Relaxed point defects in Mg2CuO2Cl (R-3m)

Each is one defect in a periodic cell, named by the atoms that it adds and removes. Nearby atoms may have rearranged, and its site needn't be the most stable one. Unless it was free, the lattice is the bulk crystal's, which may come from another functional.

One Cl vacancy (Cl8Cu9Mg18O18, charge -1), relaxed in r2SCAN:
53
Lattice="-4.9426 -8.5608 0 4.9426 -8.5608 0 1.6475 -4.756 8.7735" pbc="T T T"
Cu 1.616 -14.224 0.033
Cu 0.026 -11.41 0.001
Cu -1.625 -8.609 0.031
O 0.001 -17.127 1.839
O -1.644 -14.288 1.811
O -3.31 -11.407 1.807
O 0.01 -11.413 1.844
O 3.294 -11.417 1.844
O 1.645 -8.568 1.838
O 0.02 -5.701 1.841
O 1.62 -14.253 1.883
O -1.645 -8.602 1.879
Mg 1.648 -16.175 2.392
Mg 3.297 -13.321 2.401
Mg 1.646 -10.468 2.406
Mg 4.944 -10.467 2.392
Mg 0 -7.614 2.402
Mg 3.294 -7.613 2.385
Mg 1.7 -4.729 2.449
Mg -0.061 -13.29 2.496
Mg -1.653 -10.538 2.501
Cl -0.003 -15.218 4.38
Cl 1.655 -12.361 4.4
Cl -3.292 -9.522 4.382
Cl 0.009 -9.519 4.399
Cl 3.295 -9.517 4.379
Cl -1.644 -6.662 4.387
Cl 1.644 -6.658 4.364
Cl -0.003 -3.812 4.363
Mg -1.639 -14.201 6.266
Mg -3.232 -11.444 6.273
Mg -0.051 -11.449 6.314
Mg 0.002 -17.125 6.373
Mg 1.647 -14.269 6.37
Mg 3.295 -11.418 6.364
Mg -1.645 -8.566 6.38
Mg 1.65 -8.564 6.362
Mg 0.003 -5.709 6.354
O 1.649 -16.171 6.922
O 3.299 -13.322 6.918
O 1.629 -10.477 6.922
O 4.971 -10.485 6.888
O 0.004 -7.609 6.923
O 3.295 -7.575 6.889
O 1.639 -4.763 6.916
O 0.017 -13.331 6.961
O -1.647 -10.451 6.96
Cu -1.665 -16.131 8.737
Cu 4.976 -10.513 8.739
Cu 4.938 -16.167 8.771
Cu 3.302 -13.326 8.764
Cu 6.565 -13.328 8.76
Cu 1.647 -10.467 8.768

One interstitial Cl atom (Cl10Cu9Mg18O18, charge +1), loosely relaxed in r2SCAN:
55
Lattice="-4.9426 -8.5608 0 4.9426 -8.5608 0 1.6475 -4.756 8.7735" pbc="T T T"
Cu 4.862 -8.617 0.006
Cu -1.529 -8.467 0.024
Cu -3.141 -5.644 0.028
O -0.041 -17.151 1.826
O -1.733 -14.332 1.79
O -3.386 -11.466 1.789
O -0.023 -11.429 1.823
O 3.226 -11.445 1.829
O -1.655 -8.55 1.848
O 1.594 -8.611 1.827
O -0.077 -5.76 1.824
O 1.655 -14.277 1.85
Mg -0.04 -13.36 2.063
Mg -1.703 -10.476 2.058
Mg 1.624 -16.182 2.317
Mg 4.856 -10.501 2.396
Mg 3.226 -7.674 2.4
Mg 1.545 -4.821 2.36
Mg 3.28 -13.321 2.475
Mg 1.614 -10.486 2.464
Mg -0.008 -7.632 2.475
Cl 4.871 -12.411 4.304
Cl 3.281 -9.533 4.341
Cl 1.585 -6.711 4.316
Cl 1.511 -17.842 4.386
Cl 0.117 -15.428 4.381
Cl 3.307 -15.209 4.426
Cl -1.128 -13.285 4.381
Cl -2.203 -11.395 4.39
Cl 1.714 -12.331 4.46
Cl 0.065 -9.472 4.452
Mg 3.315 -11.418 6.292
Mg 1.655 -8.549 6.292
Mg 0.034 -5.692 6.301
Mg 0.021 -17.115 6.45
Mg 1.733 -14.238 6.369
Mg 0.106 -11.36 6.407
Mg -1.577 -8.502 6.369
Mg 1.694 -19.938 6.729
Mg -1.593 -14.265 6.696
O 1.687 -16.148 6.94
O 3.364 -13.295 6.936
O 4.939 -10.459 6.92
O 1.728 -10.42 6.944
O 0.055 -7.566 6.94
O 3.3 -7.629 6.92
O 1.671 -4.749 6.943
O 0.089 -13.276 6.978
O -1.554 -10.405 6.982
Cu 4.796 -10.529 8.743
Cu 3.172 -7.713 8.743
Cu 4.935 -16.164 8.771
Cu 1.727 -16.124 8.759
Cu 3.304 -13.33 8.768
Cu 1.648 -10.468 8.771
